Relaxed structures from a DFT study of interstitial H in amorphous In-Ga-Zn oxide (In:Ga:Zn = 4:2:3)

They can include metastable forms and reference structures, such as a clean host or a free molecule. Learned potentials proposed many of the starting structures, and made any amorphous part.

A periodic cell (Ga16HIn32O96Zn24, charge +1), relaxed in r2SCAN:
169
Lattice="12.9054 0 0 0 12.9054 0 0 0 12.9054" pbc="T T T"
O 9.427 1.646 0.091
O 11.135 4.05 0.057
Ga 11.357 5.873 0.073
O 11.192 8.989 0.098
O 11.929 11.994 0.136
O 8.55 10.603 0.307
O 0.22 6.51 0.435
O 2.553 4.293 0.623
In 0.35 8.627 0.742
In 11.277 1 0.828
In 9.105 8.392 0.765
In 6.257 10.441 0.76
H 8.778 11.408 0.806
O 6.583 1.075 0.864
O 5.17 6.279 0.939
O 0.525 1.315 1.076
Zn 6.234 2.992 1.12
O 7.044 8.462 1.133
O 10.017 6.544 1.155
O 2.413 8.84 1.249
O 3.45 1.827 1.319
Ga 3.131 0.007 1.352
O 4.582 11.777 1.423
Zn 8.319 0.719 1.515
Zn 1.621 2.883 1.521
O 7.975 3.853 1.5
In 10.979 10.695 1.473
Zn 3.913 5.035 1.887
O 9.87 12.441 1.949
O 12.862 10.134 2.185
In 6.343 7.027 2.473
O 5.245 3.796 2.615
Zn 0.844 6.01 2.637
O 9.71 9.336 2.588
O 6.932 11.223 2.635
O 12.043 5.267 2.762
O 2.726 6.149 2.924
O 11.465 1.675 2.974
Zn 2.484 8.268 3.043
Zn 4.234 2.138 3.135
Ga 8.446 3.299 3.122
Ga 5.35 12.031 3.121
O 2.408 12.818 3.068
In 10.182 6.178 3.233
In 0.563 0.873 3.304
O 8.553 1.437 3.38
O 1.125 3.014 3.402
O 8.143 6.547 3.441
O 0.569 7.783 3.548
O 5.508 0.8 3.816
In 8.117 9.918 3.782
In 11.933 3.537 3.866
In 10.211 0.159 3.965
O 9.848 4.133 3.992
O 6.325 8.655 3.964
Ga 0.047 10.389 3.964
O 12.216 12.119 4.058
O 4.195 11.097 4.194
O 5.458 6.019 4.37
O 7.266 3.402 4.601
Zn 7.066 1.374 4.698
Ga 5.492 4.147 4.677
O 3.895 3.141 4.777
Zn 3.506 6.356 4.763
O 3.225 8.314 4.84
Ga 2.78 12.222 4.843
O 9.068 11.494 4.928
Ga 12.495 7.7 5.082
O 11.819 9.434 5.059
O 11.026 6.597 5.197
In 7.229 7.122 5.249
O 1.419 10.834 5.218
O 1.337 0.853 5.335
In 4.946 9.498 5.289
In 1.95 3.397 5.464
Zn 8.834 4.043 5.733
O 8.517 8.804 5.716
O 12.783 3.676 5.76
O 10.884 0.708 5.88
O 2.474 5.419 6.057
In 10.155 10.084 6.226
In 12.68 12.501 6.222
O 6.372 10.834 6.338
O 8.316 5.743 6.45
O 3.604 12.758 6.391
In 2.141 9.275 6.542
Zn 7.856 12.075 6.485
O 7.938 1.149 6.588
O 5.805 4.117 6.619
O 0.652 7.734 6.659
O 9.996 3.212 6.983
In 9.994 6.745 7.054
O 6.261 7.635 7.063
O 4.001 9.812 7.124
Ga 9.806 1.409 7.158
Zn 2.389 1.024 7.307
O 11.58 11.1 7.427
Zn 4.765 11.603 7.353
Zn 6.936 2.613 7.516
Ga 1.671 6.287 7.452
O 2.523 2.99 7.607
In 11.91 3.827 7.605
In 7.274 9.396 7.643
O 10.538 8.535 7.675
Zn 4.324 3.64 7.836
O 8.764 10.909 7.805
O 0.735 0.057 7.97
In 6.676 5.695 7.96
O 0.571 5.159 8.404
In 12.262 9.28 8.465
O 1.338 9.917 8.461
O 10.855 5.502 8.555
O 2.782 7.148 8.648
O 10.379 0.745 8.775
O 5.464 2.196 8.761
O 7.76 3.935 8.774
Zn 10.265 11.573 8.96
O 5.433 11.991 9.107
O 2.954 0.666 9.207
O 12.591 2.644 9.176
O 5.177 4.914 9.19
O 8.154 6.767 9.181
Zn 12.357 0.727 9.338
In 1.95 11.772 9.368
Ga 4.725 0.702 9.564
In 1.622 3.231 9.581
Ga 12.293 5.996 9.763
O 0.018 7.703 9.784
O 6.853 9.48 9.771
Zn 3.875 6.068 9.947
In 9.227 5.065 9.978
In 1.994 8.543 10.1
O 11.201 10.017 10.135
In 6.466 3.376 10.386
O 3.19 10.374 10.439
O 10.151 3.27 10.498
Ga 7.339 7.784 10.5
Zn 5.166 10.577 10.475
O 0.396 12.398 10.622
O 2.937 4.395 10.697
O 9.542 12.102 10.714
In 9.52 1.261 10.816
O 7.434 1.529 10.84
O 0.109 4.695 10.977
Zn 10.786 8.377 11.101
In 8.237 10.648 11.063
O 10.866 6.388 11.163
O 5.889 6.942 11.183
Ga 11.806 3.292 11.333
O 4.726 1.104 11.385
O 1.718 2.093 11.467
O 2.951 7.137 11.466
O 8.732 8.552 11.495
Zn 12.293 10.9 11.494
O 7.941 4.677 11.632
O 11.912 1.489 11.665
O 0.957 9.568 11.826
O 6.47 11.618 11.814
Ga 6.374 0.573 12.029
Ga 0.803 0.594 12.145
In 1.72 5.548 12.107
In 3.566 2.765 12.171
O 5.472 3.676 12.287
Zn 6.346 5.481 12.429
O 4.789 9.568 12.434
Zn 4.575 7.671 12.528
In 2.818 10.316 12.644
O 2.191 12.299 12.829
Zn 9.167 3.653 12.874

A periodic cell (Ga16HIn32O96Zn24, charge +1), relaxed in HSE06:
169
Lattice="12.9054 0 0 0 12.9054 0 0 0 12.9054" pbc="T T T"
O 9.474 1.642 0.075
O 11.125 4.088 0.054
Ga 11.347 5.906 0.066
O 11.177 8.987 0.102
O 11.887 11.973 0.131
O 8.522 10.614 0.319
O 0.214 6.526 0.429
O 2.546 4.295 0.615
In 0.334 8.643 0.731
In 11.304 0.974 0.822
In 9.091 8.402 0.776
In 6.236 10.442 0.775
H 8.761 11.401 0.832
O 6.611 1.083 0.851
O 5.193 6.289 0.959
O 0.539 1.302 1.071
Zn 6.234 2.994 1.122
O 7.039 8.47 1.149
O 10.024 6.57 1.171
O 2.376 8.871 1.246
O 3.456 1.83 1.313
Ga 3.128 0.011 1.353
O 4.591 11.805 1.432
Zn 8.352 0.751 1.502
Zn 1.641 2.87 1.536
O 7.986 3.828 1.509
In 10.96 10.69 1.472
Zn 3.917 5.046 1.882
O 9.877 12.445 1.954
O 12.823 10.121 2.189
In 6.359 7.035 2.489
O 5.241 3.793 2.619
Zn 0.832 6.029 2.627
O 9.683 9.358 2.577
O 6.904 11.195 2.651
O 12.042 5.256 2.779
O 2.722 6.152 2.921
O 11.487 1.67 2.975
Zn 2.466 8.268 3.035
Zn 4.242 2.139 3.149
Ga 8.456 3.297 3.133
Ga 5.346 12.045 3.127
O 2.41 12.836 3.07
In 10.183 6.16 3.236
In 0.567 0.869 3.317
O 8.572 1.441 3.383
O 1.135 2.999 3.418
O 8.15 6.548 3.455
O 0.56 7.784 3.548
O 5.521 0.804 3.824
In 8.111 9.922 3.788
In 11.948 3.528 3.864
In 10.219 0.155 3.962
O 9.861 4.126 3.992
O 6.327 8.645 3.983
Ga 0.027 10.389 3.961
O 12.213 12.12 4.063
O 4.187 11.111 4.189
O 5.473 6.016 4.38
O 7.275 3.406 4.604
Zn 7.085 1.382 4.695
Ga 5.501 4.151 4.684
O 3.893 3.164 4.783
Zn 3.511 6.37 4.755
O 3.233 8.324 4.824
Ga 2.758 12.216 4.844
O 9.074 11.49 4.922
O 11.805 9.429 5.049
Ga 12.492 7.706 5.08
O 11.028 6.6 5.194
O 1.417 10.808 5.194
O 1.319 0.808 5.337
In 7.239 7.127 5.261
In 4.936 9.518 5.262
In 1.962 3.435 5.474
Zn 8.852 4.054 5.733
O 8.508 8.818 5.702
O 12.796 3.675 5.756
O 10.874 0.698 5.879
O 2.481 5.435 6.064
In 10.15 10.068 6.219
In 12.66 12.499 6.226
O 6.365 10.827 6.341
O 3.59 12.746 6.385
O 8.335 5.751 6.459
In 2.14 9.28 6.522
Zn 7.866 12.057 6.479
O 7.945 1.139 6.597
O 5.823 4.107 6.627
O 0.673 7.737 6.635
O 10.016 3.204 6.976
In 10.019 6.729 7.052
O 6.304 7.614 7.089
O 3.998 9.796 7.096
Ga 9.811 1.407 7.16
Zn 2.372 1.012 7.308
Zn 4.751 11.593 7.349
O 11.569 11.087 7.409
Zn 6.931 2.594 7.531
Ga 1.668 6.3 7.453
O 2.528 2.987 7.613
In 11.92 3.828 7.596
O 10.564 8.516 7.649
In 7.256 9.399 7.639
Zn 4.339 3.633 7.845
O 8.761 10.879 7.79
O 0.721 0.032 7.969
In 6.695 5.679 7.97
O 0.563 5.17 8.394
O 1.332 9.908 8.448
In 12.257 9.291 8.466
O 10.853 5.489 8.556
O 2.776 7.144 8.656
O 10.381 0.742 8.778
O 5.463 2.188 8.78
O 7.764 3.92 8.782
Zn 10.243 11.564 8.95
O 12.613 2.649 9.14
O 5.425 11.983 9.107
O 2.96 0.612 9.188
O 5.193 4.915 9.196
O 8.156 6.738 9.214
Zn 12.368 0.741 9.336
In 1.933 11.752 9.364
Ga 4.718 0.69 9.569
In 1.613 3.265 9.575
Ga 12.286 6.001 9.761
O 0.02 7.702 9.754
O 6.86 9.477 9.769
Zn 3.87 6.064 9.941
In 9.227 5.042 9.978
In 1.985 8.533 10.093
O 11.204 10.027 10.125
In 6.472 3.367 10.39
O 3.172 10.355 10.436
O 10.162 3.257 10.502
Ga 7.345 7.787 10.498
Zn 5.153 10.576 10.475
O 0.41 12.409 10.629
O 2.923 4.409 10.694
O 9.49 12.103 10.687
In 9.512 1.255 10.81
O 7.438 1.531 10.852
O 0.105 4.7 10.974
Zn 10.763 8.399 11.107
In 8.209 10.654 11.086
O 10.87 6.404 11.157
O 5.9 6.957 11.199
O 4.73 1.116 11.381
O 1.758 2.098 11.437
Ga 11.798 3.308 11.363
O 2.938 7.137 11.472
O 8.719 8.57 11.507
Zn 12.302 10.912 11.488
O 7.943 4.661 11.626
O 11.956 1.512 11.676
O 0.945 9.562 11.816
O 6.451 11.616 11.825
Ga 6.367 0.572 12.03
Ga 0.84 0.622 12.129
In 1.715 5.552 12.109
In 3.572 2.779 12.17
O 5.472 3.679 12.278
Zn 6.346 5.484 12.42
Zn 4.579 7.673 12.528
O 4.766 9.578 12.459
In 2.795 10.311 12.631
O 2.196 12.294 12.831
Zn 9.17 3.648 12.878

A periodic cell (Ga16HIn32O96Zn24, net moment 1 μB), relaxed in r2SCAN:
169
Lattice="12.9054 0 0 0 12.9054 0 0 0 12.9054" pbc="T T T"
O 9.458 1.626 0.106
O 11.152 4.058 0.11
Ga 11.355 5.89 0.108
O 11.155 8.906 0.073
O 11.807 11.968 0.085
O 0.224 6.554 0.439
O 8.622 10.481 0.351
O 2.549 4.285 0.612
In 8.998 8.332 0.725
In 0.257 8.717 0.784
In 6.377 10.459 0.756
O 6.628 1.029 0.873
In 11.302 0.969 0.868
O 5.153 6.219 0.918
O 0.54 1.287 1.1
Zn 6.238 2.935 1.14
O 9.932 6.497 1.109
O 6.934 8.403 1.095
O 3.447 1.822 1.338
O 2.292 8.978 1.313
In 10.663 10.684 1.314
Ga 3.137 0.002 1.394
O 4.598 11.79 1.446
Zn 8.346 0.554 1.513
Zn 1.617 2.878 1.507
O 7.954 3.844 1.477
Zn 3.902 4.998 1.894
O 9.956 12.505 2.049
O 12.594 10.199 2.168
In 6.208 7.07 2.508
H 4.213 8.369 2.475
O 5.232 3.755 2.625
Zn 0.832 6.085 2.586
O 9.666 9.148 2.624
O 6.995 11.239 2.65
O 12.002 5.404 2.734
O 2.71 6.122 2.93
O 11.493 1.745 3.018
Ga 8.446 3.304 3.098
Zn 2.599 8.267 3.05
Ga 5.402 12.006 3.12
Zn 4.21 2.107 3.182
In 10.113 6.291 3.206
O 2.433 12.875 3.157
In 0.585 0.967 3.4
O 8.551 1.448 3.38
O 1.116 3.107 3.369
O 8.053 6.506 3.409
O 0.652 7.876 3.535
In 11.925 3.653 3.817
In 8.151 9.902 3.799
O 5.495 0.763 3.859
Ga 12.892 10.447 3.915
In 10.234 0.218 4.013
O 9.829 4.194 3.954
O 6.363 8.671 4.015
O 4.283 10.977 4.161
O 12.272 12.206 4.158
O 5.423 6.012 4.385
O 7.262 3.408 4.589
Zn 7.074 1.382 4.682
Ga 5.478 4.135 4.669
O 3.87 3.146 4.796
Zn 3.472 6.308 4.781
Ga 2.888 12.037 4.779
O 3.227 8.268 4.917
O 9.089 11.488 4.931
Ga 12.519 7.734 5.046
O 11.85 9.47 5.083
O 1.45 10.809 5.135
O 11.011 6.678 5.154
In 7.247 7.107 5.241
In 4.976 9.411 5.38
O 1.183 1.174 5.465
In 1.897 3.374 5.491
O 12.748 3.91 5.714
Zn 8.844 4.049 5.698
O 8.547 8.774 5.763
O 10.838 0.721 5.941
O 2.501 5.384 6.114
In 10.176 10.094 6.24
In 12.658 12.582 6.266
O 3.541 12.723 6.325
O 8.328 5.741 6.442
O 6.365 10.825 6.37
In 2.1 9.284 6.535
Zn 7.854 12.071 6.473
O 7.922 1.148 6.603
O 5.801 4.11 6.615
O 0.653 7.714 6.645
O 9.982 3.231 6.979
In 10.004 6.767 7.028
O 6.237 7.657 7.032
O 3.947 9.853 7.136
Ga 9.769 1.438 7.211
Zn 2.369 1.025 7.282
Zn 4.746 11.629 7.348
Zn 6.922 2.614 7.511
Ga 1.681 6.291 7.469
O 11.585 11.119 7.455
O 2.524 2.989 7.646
In 11.91 3.843 7.574
O 10.549 8.541 7.696
In 7.306 9.395 7.665
Zn 4.312 3.651 7.84
O 8.78 10.919 7.784
In 6.672 5.686 7.935
O 0.752 0.019 7.999
O 0.58 5.166 8.427
O 10.86 5.513 8.537
In 12.254 9.296 8.502
O 1.334 9.898 8.476
O 2.786 7.143 8.679
O 10.389 0.775 8.807
O 5.467 2.2 8.772
O 7.768 3.925 8.766
Zn 10.249 11.592 8.956
O 3.005 0.606 9.147
O 12.614 2.636 9.102
O 8.143 6.747 9.133
O 5.464 11.984 9.088
O 5.182 4.917 9.18
Zn 12.381 0.739 9.366
In 1.975 11.749 9.375
Ga 4.755 0.69 9.57
In 1.603 3.297 9.59
Ga 12.295 5.984 9.772
O 0.014 7.698 9.809
O 6.878 9.466 9.782
In 9.238 5.059 9.963
Zn 3.917 6.088 9.986
In 1.999 8.537 10.124
O 11.184 10.009 10.163
In 6.481 3.377 10.385
O 3.223 10.364 10.444
O 10.169 3.274 10.533
Ga 7.326 7.75 10.462
Zn 5.221 10.582 10.482
O 0.432 12.401 10.639
O 2.951 4.423 10.716
O 9.506 12.101 10.676
In 9.537 1.248 10.851
O 7.45 1.539 10.851
O 0.137 4.67 10.985
Zn 10.801 8.33 11.099
O 10.886 6.331 11.158
O 5.883 6.903 11.164
In 8.338 10.576 11.185
O 4.741 1.073 11.394
O 1.761 2.08 11.441
Ga 11.804 3.311 11.401
O 8.754 8.419 11.438
O 2.978 7.169 11.507
Zn 12.303 10.909 11.488
O 7.949 4.674 11.62
O 11.962 1.506 11.678
O 0.965 9.582 11.84
O 6.521 11.608 11.806
Ga 6.405 0.555 12.029
Ga 0.834 0.61 12.15
In 1.734 5.582 12.123
In 3.584 2.763 12.169
O 5.493 3.64 12.295
Zn 6.368 5.452 12.459
Zn 4.663 7.691 12.544
O 4.815 9.593 12.468
In 2.845 10.322 12.64
Zn 9.173 3.635 12.882
O 2.185 12.293 12.877

A periodic cell (Ga16HIn32O96Zn24, net moment 1 μB), relaxed in HSE06:
169
Lattice="12.9054 0 0 0 12.9054 0 0 0 12.9054" pbc="T T T"
O 11.136 8.965 0.048
O 2.194 12.33 -0.001
O 9.503 1.615 0.092
O 11.149 4.079 0.084
Ga 11.358 5.903 0.095
O 11.804 11.958 0.107
O 0.229 6.585 0.45
O 8.584 10.508 0.351
O 2.552 4.298 0.628
In 9.021 8.363 0.728
In 0.193 8.718 0.762
In 6.375 10.433 0.782
O 6.652 1.021 0.85
In 11.336 0.963 0.867
O 5.192 6.224 0.954
H 2.775 8.141 0.975
O 0.554 1.303 1.096
Zn 6.251 2.925 1.141
O 9.995 6.556 1.145
O 6.967 8.367 1.076
In 10.661 10.705 1.33
Ga 3.137 0.036 1.428
O 3.449 1.845 1.36
O 2.323 8.863 1.429
Zn 8.378 0.573 1.494
Zn 1.629 2.886 1.542
O 7.973 3.826 1.493
O 4.603 11.849 1.455
Zn 3.92 5.013 1.911
O 9.987 12.524 2.054
O 12.64 10.169 2.178
In 6.341 7 2.497
O 5.247 3.75 2.632
Zn 0.827 6.038 2.618
O 9.658 9.229 2.6
O 12.015 5.315 2.737
O 6.979 11.211 2.66
O 2.727 6.188 2.927
O 11.524 1.721 3.038
Ga 8.459 3.288 3.115
Ga 5.41 12.017 3.121
Zn 4.234 2.117 3.213
In 10.168 6.228 3.225
O 2.405 12.852 3.169
Zn 2.395 8.232 3.299
In 0.594 0.966 3.443
O 8.559 1.437 3.376
O 1.133 3.095 3.405
O 8.127 6.494 3.45
O 0.518 7.785 3.58
In 8.149 9.911 3.812
O 5.503 0.757 3.882
In 11.94 3.61 3.867
Ga 12.864 10.438 3.942
In 10.238 0.215 4.018
O 9.849 4.153 3.97
O 6.364 8.63 3.979
O 4.298 10.937 4.121
O 12.288 12.196 4.209
O 5.473 5.994 4.373
O 7.28 3.397 4.602
Zn 7.094 1.378 4.694
Ga 5.507 4.128 4.682
Ga 2.883 11.95 4.741
O 3.87 3.184 4.804
Zn 3.538 6.276 4.801
O 9.104 11.492 4.934
O 3.283 8.237 4.984
Ga 12.462 7.726 5.128
O 11.813 9.46 5.084
O 1.498 10.681 5.063
O 10.984 6.644 5.203
In 7.269 7.117 5.25
In 5.011 9.409 5.365
O 1.121 1.214 5.506
In 1.904 3.392 5.519
O 12.761 3.926 5.743
Zn 8.869 4.065 5.71
O 8.53 8.804 5.751
O 10.806 0.752 5.941
O 2.508 5.398 6.131
In 10.17 10.092 6.25
O 6.382 10.836 6.331
In 12.6 12.645 6.309
O 3.49 12.699 6.266
O 8.326 5.747 6.46
Zn 7.881 12.073 6.482
O 7.927 1.153 6.626
O 5.816 4.111 6.623
In 2.148 9.275 6.572
O 0.674 7.737 6.671
O 9.998 3.245 7.011
O 6.261 7.655 7.036
In 9.991 6.751 7.086
O 3.989 9.873 7.123
Ga 9.762 1.458 7.237
Zn 2.348 1.015 7.256
Zn 4.758 11.673 7.277
O 11.59 11.116 7.443
Zn 6.918 2.618 7.523
Ga 1.691 6.305 7.485
In 11.92 3.861 7.594
In 7.292 9.411 7.64
O 2.532 2.987 7.663
O 10.595 8.529 7.672
Zn 4.323 3.668 7.847
O 8.784 10.9 7.786
In 6.682 5.686 7.942
O 0.727 0.029 8.023
O 0.592 5.189 8.447
In 12.278 9.307 8.493
O 1.363 9.896 8.506
O 10.874 5.512 8.572
O 2.792 7.158 8.707
O 10.396 0.77 8.82
O 5.466 2.231 8.794
O 7.769 3.926 8.784
Zn 10.247 11.582 8.96
O 5.536 12.059 8.994
O 3.046 0.539 9.079
O 12.623 2.673 9.129
O 8.174 6.732 9.136
O 5.196 4.937 9.184
Zn 12.39 0.773 9.41
In 1.966 11.751 9.358
Ga 4.767 0.71 9.553
In 1.61 3.339 9.585
Ga 12.305 6.008 9.795
O 0.036 7.721 9.825
O 6.869 9.466 9.759
In 9.243 5.031 9.968
Zn 3.914 6.089 9.989
O 11.236 10.035 10.15
In 2.014 8.533 10.153
Zn 5.26 10.646 10.313
In 6.495 3.368 10.393
Ga 7.362 7.761 10.436
O 3.288 10.376 10.434
O 10.166 3.247 10.535
O 2.946 4.452 10.729
O 9.473 12.095 10.671
O 0.481 12.406 10.669
In 9.506 1.237 10.846
O 7.43 1.514 10.861
O 0.134 4.692 11.006
Zn 10.781 8.364 11.076
O 10.895 6.364 11.166
O 5.936 6.9 11.159
In 8.298 10.595 11.203
O 4.724 1.066 11.381
O 1.814 2.091 11.403
Ga 11.804 3.313 11.387
O 8.757 8.462 11.428
Zn 12.314 10.94 11.496
O 7.965 4.651 11.621
O 2.976 7.191 11.577
O 12.011 1.518 11.678
O 6.441 11.561 11.79
O 1.041 9.591 11.913
Ga 6.369 0.526 12.027
Ga 0.869 0.662 12.146
In 1.735 5.576 12.135
In 3.595 2.779 12.182
O 5.5 3.634 12.29
Zn 6.39 5.438 12.46
Zn 4.768 7.672 12.513
In 2.885 10.436 12.563
O 4.711 9.54 12.732
Zn 9.188 3.62 12.89

A periodic cell (Ga16HIn32O96Zn24, charge -1), relaxed in r2SCAN:
169
Lattice="12.9054 0 0 0 12.9054 0 0 0 12.9054" pbc="T T T"
O 9.46 1.621 0.108
O 11.152 4.063 0.119
Ga 11.355 5.899 0.117
O 11.161 8.892 0.075
O 11.815 11.979 0.079
O 8.652 10.484 0.344
O 0.22 6.557 0.43
O 2.558 4.28 0.599
In 8.994 8.326 0.724
In 6.373 10.461 0.743
In 0.274 8.731 0.774
O 6.63 1.032 0.874
In 11.303 0.972 0.871
O 5.177 6.184 0.868
O 0.541 1.296 1.098
Zn 6.223 2.941 1.141
O 9.916 6.489 1.1
O 6.945 8.429 1.06
O 3.446 1.817 1.332
O 2.273 9.001 1.291
In 10.671 10.681 1.298
O 4.595 11.784 1.443
Ga 3.133 12.903 1.388
Zn 8.341 0.543 1.522
Zn 1.627 2.888 1.512
O 7.955 3.814 1.471
Zn 3.911 5.029 1.883
O 9.956 12.496 2.052
O 12.581 10.207 2.162
In 6.059 7.226 2.516
H 4.456 8.189 2.542
O 5.215 3.752 2.628
Zn 0.805 6.149 2.626
O 9.679 9.137 2.628
O 7.009 11.261 2.626
O 11.975 5.439 2.736
O 2.682 6.102 2.932
O 11.485 1.749 3.018
Zn 2.749 8.244 2.978
Ga 8.435 3.292 3.098
Ga 5.403 11.998 3.115
Zn 4.204 2.103 3.181
In 10.061 6.314 3.208
O 2.436 12.876 3.154
In 0.581 0.964 3.397
O 8.555 1.435 3.393
O 1.102 3.104 3.364
O 7.991 6.562 3.357
O 0.635 7.914 3.571
O 5.496 0.759 3.85
In 11.915 3.673 3.793
In 8.176 9.925 3.781
O 9.81 4.203 3.943
Ga 12.9 10.411 3.909
In 10.242 0.202 4.016
O 6.455 8.758 4.121
O 12.276 12.191 4.142
O 4.289 10.982 4.171
O 5.402 6.006 4.431
O 7.25 3.397 4.585
Zn 7.067 1.375 4.687
Ga 5.463 4.136 4.669
O 3.86 3.131 4.801
Zn 3.452 6.331 4.779
Ga 2.893 12.044 4.782
O 3.224 8.28 4.946
O 9.09 11.457 4.952
Ga 12.494 7.73 5.06
O 11.841 9.48 5.104
O 10.975 6.686 5.16
In 7.223 7.085 5.224
O 1.437 10.835 5.152
In 4.969 9.413 5.407
O 1.182 1.171 5.457
In 1.887 3.379 5.484
O 12.734 3.91 5.697
Zn 8.84 4.04 5.693
O 10.841 0.685 5.945
O 8.611 8.656 5.907
O 2.48 5.384 6.108
In 12.679 12.548 6.25
In 10.184 10.081 6.283
O 3.562 12.746 6.317
O 8.297 5.715 6.432
O 6.373 10.819 6.404
In 2.099 9.275 6.519
Zn 7.852 12.061 6.505
O 7.925 1.136 6.606
O 5.795 4.079 6.619
O 0.635 7.716 6.663
O 9.98 3.213 6.964
In 9.922 6.835 7.016
O 6.208 7.641 7.033
Ga 9.778 1.424 7.206
O 3.93 9.884 7.152
Zn 2.374 1.028 7.277
Zn 4.749 11.64 7.358
Zn 6.923 2.607 7.51
Ga 1.674 6.297 7.466
O 11.6 11.124 7.475
O 2.516 2.989 7.645
In 11.893 3.87 7.557
In 7.318 9.362 7.666
Zn 4.307 3.633 7.843
O 10.589 8.54 7.751
O 8.788 10.914 7.804
In 6.654 5.68 7.923
O 0.766 0.011 7.984
O 0.569 5.171 8.422
O 10.841 5.534 8.515
In 12.281 9.299 8.526
O 1.35 9.895 8.475
O 2.787 7.134 8.681
O 10.392 0.776 8.809
O 5.471 2.19 8.778
O 7.769 3.924 8.762
Zn 10.263 11.589 8.969
O 3.014 0.598 9.14
O 12.61 2.639 9.066
O 8.141 6.754 9.109
O 5.478 11.984 9.099
O 5.176 4.903 9.176
Zn 12.39 0.745 9.335
In 1.98 11.746 9.373
Ga 4.759 0.682 9.58
In 1.586 3.316 9.583
Ga 12.28 5.988 9.761
O 0.021 7.691 9.832
O 6.887 9.467 9.78
In 9.24 5.064 9.947
Zn 3.93 6.091 9.994
In 2.009 8.536 10.125
O 11.184 10.017 10.174
In 6.485 3.377 10.38
O 3.228 10.369 10.441
O 10.17 3.28 10.534
Ga 7.329 7.748 10.454
Zn 5.226 10.574 10.486
O 0.431 12.418 10.623
O 2.944 4.429 10.71
O 9.507 12.107 10.68
In 9.545 1.251 10.852
O 7.457 1.54 10.851
O 0.133 4.668 10.975
O 5.882 6.895 11.134
Zn 10.812 8.329 11.1
O 10.88 6.324 11.155
In 8.35 10.57 11.182
O 4.739 1.059 11.402
O 1.761 2.082 11.427
Ga 11.8 3.321 11.411
O 8.762 8.414 11.428
O 2.982 7.17 11.508
Zn 12.316 10.918 11.483
O 7.957 4.676 11.611
O 11.962 1.518 11.68
O 0.956 9.596 11.802
O 6.538 11.612 11.807
Ga 6.411 0.56 12.031
Ga 0.832 0.616 12.144
In 1.732 5.589 12.125
In 3.582 2.766 12.161
O 5.499 3.621 12.279
O 4.821 9.591 12.438
Zn 6.392 5.447 12.462
Zn 4.682 7.683 12.549
In 2.839 10.31 12.639
Zn 9.175 3.635 12.879
O 2.183 12.295 12.866
